Relaxed surfaces of CdTiCu2Se4 (Pmn21)

Miller indices refer to the conventional cell with roughly a = 8.0 Å, b = 6.9 Å, c = 6.5 Å. A slab's termination, or an adsorbate's site, needn't be the most stable one. Unless it was free, the lattice is the bulk crystal's, which may come from another functional.

A (010) slab (4 Cd, 8 Cu, 16 Se and 4 Ti atoms), relaxed in r2SCAN:
32
Lattice="6.6742 0 0 0 8.0633 0 0 0 26.4305" pbc="T T F"
Se 5.798 2.12 7.274
Se 5.798 5.943 7.274
Cu 3.669 2.085 8.212
Cu 3.669 5.978 8.212
Se 2.323 4.032 8.281
Ti 6.561 4.032 8.499
Se 2.627 0 8.644
Cd 6.594 0 8.634
Cd 3.308 4.032 10.793
Se 5.968 4.032 10.868
Ti 3.301 0 10.978
Se 5.709 0 11.15
Se 2.388 1.913 12.135
Cu 6.655 2.037 12.06
Cu 6.655 6.027 12.06
Se 2.388 6.15 12.135
Se 5.725 2.119 14.296
Se 5.725 5.945 14.296
Cu 3.318 1.995 14.371
Cu 3.318 6.068 14.371
Se 2.372 4.032 15.28
Ti 6.639 4.032 15.453
Se 2.631 0 15.563
Cd 6.645 0 15.637
Cd 3.257 4.032 17.797
Se 5.964 4.032 17.786
Ti 3.224 0 17.931
Se 5.66 0 18.149
Cu 0.332 1.946 18.218
Cu 0.332 6.117 18.218
Se 2.461 1.912 19.156
Se 2.461 6.152 19.156

A (120) slab (8 Cd, 16 Cu, 32 Se and 8 Ti atoms), relaxed in r2SCAN:
64
Lattice="6.6742 0 0 0 17.5561 0 0 0 28.5717" pbc="T T F"
Se 5.714 4.427 7.363
Se 2.672 7.042 7.667
Cu 3.573 4.941 8.196
Cd 0.311 6.386 8.488
Se 5.745 0.879 8.798
Se 2.283 3.088 8.978
Ti 6.517 3.101 9.194
Cu 3.634 1.277 9.693
Ti 3.22 7.975 9.835
Se 2.549 10.242 9.944
Se 5.649 8.052 9.987
Se 5.806 14.603 10.441
Cu 0.4 9.812 10.642
Se 2.615 17.071 10.91
Cd 6.586 17.073 10.907
Se 5.934 4.132 11.333
Cd 3.265 4.151 11.268
Cu 3.678 14.981 11.308
Cu 6.609 6.464 11.572
Se 2.342 6.61 11.669
Cu 3.341 10.947 12.081
Se 5.759 11.165 12.074
Se 2.374 13.218 12.181
Ti 6.638 13.404 12.342
Ti 3.281 0.484 13.034
Se 5.689 0.56 13.187
Cu 6.637 2.79 13.224
Se 2.368 2.702 13.327
Se 5.711 7.245 13.707
Cu 3.306 7.4 13.754
Se 2.656 9.708 14.058
Cd 6.661 9.723 14.132
Cd 3.324 14.279 14.439
Se 5.993 14.294 14.514
Cu 6.643 16.602 14.818
Se 2.374 16.757 14.864
Se 5.705 3.744 15.244
Cu 3.3 3.656 15.348
Se 2.351 5.886 15.385
Ti 6.618 5.962 15.537
Ti 3.301 10.599 16.23
Se 5.712 10.784 16.39
Se 2.422 12.837 16.497
Cu 0.004 13.055 16.491
Se 5.679 17.392 16.902
Cu 3.272 17.538 16.999
Se 2.597 2.314 17.238
Cd 6.602 2.295 17.303
Cu 0.341 9.021 17.264
Cd 3.248 6.929 17.665
Se 5.952 6.931 17.662
Cu 3.737 14.19 17.93
Se 2.469 9.399 18.131
Se 5.886 13.76 18.628
Se 2.312 15.951 18.585
Ti 6.557 16.027 18.737
Cu 0.297 5.169 18.879
Ti 3.18 3.345 19.377
Se 5.62 3.358 19.594
Se 2.408 5.567 19.774
Cd 3.648 0.06 20.084
Cu 0.236 1.505 20.376
Se 6.009 16.96 20.905
Se 2.377 2.019 21.208

A (110) slab (4 Cd, 8 Cu, 16 Se and 4 Ti atoms), relaxed in r2SCAN:
32
Lattice="6.6742 0 0 0 10.6379 0 0 0 24.2787" pbc="T T F"
Se 2.684 9.971 7.322
Se 5.734 7.404 7.78
Cd 0.309 9.618 8.272
Cu 3.587 8.108 8.441
Se 2.519 3.091 8.484
Ti 3.202 0.902 9.089
Se 5.63 1.007 9.199
Cu 0.388 2.877 9.32
Se 2.332 6.579 9.763
Ti 6.591 6.733 9.923
Cu 3.282 4.368 10.343
Se 5.708 4.534 10.332
Cu 6.594 10.606 11.184
Se 2.325 0.177 11.257
Cd 3.277 8.342 11.543
Se 5.952 8.31 11.667
Se 2.615 3.798 12.612
Cd 6.614 3.767 12.736
Se 5.662 1.293 13.022
Cu 3.257 1.502 13.094
Se 2.37 7.574 13.946
Cu 6.619 7.74 13.935
Ti 3.254 5.375 14.356
Se 5.669 5.529 14.516
Cu 3.725 9.231 14.958
Se 2.293 0.464 15.079
Ti 6.539 0.568 15.189
Cu 0.25 4.001 15.837
Se 5.856 9.018 15.795
Cd 3.646 2.49 16.007
Se 2.397 4.705 16.499
Se 6.021 2.137 16.957
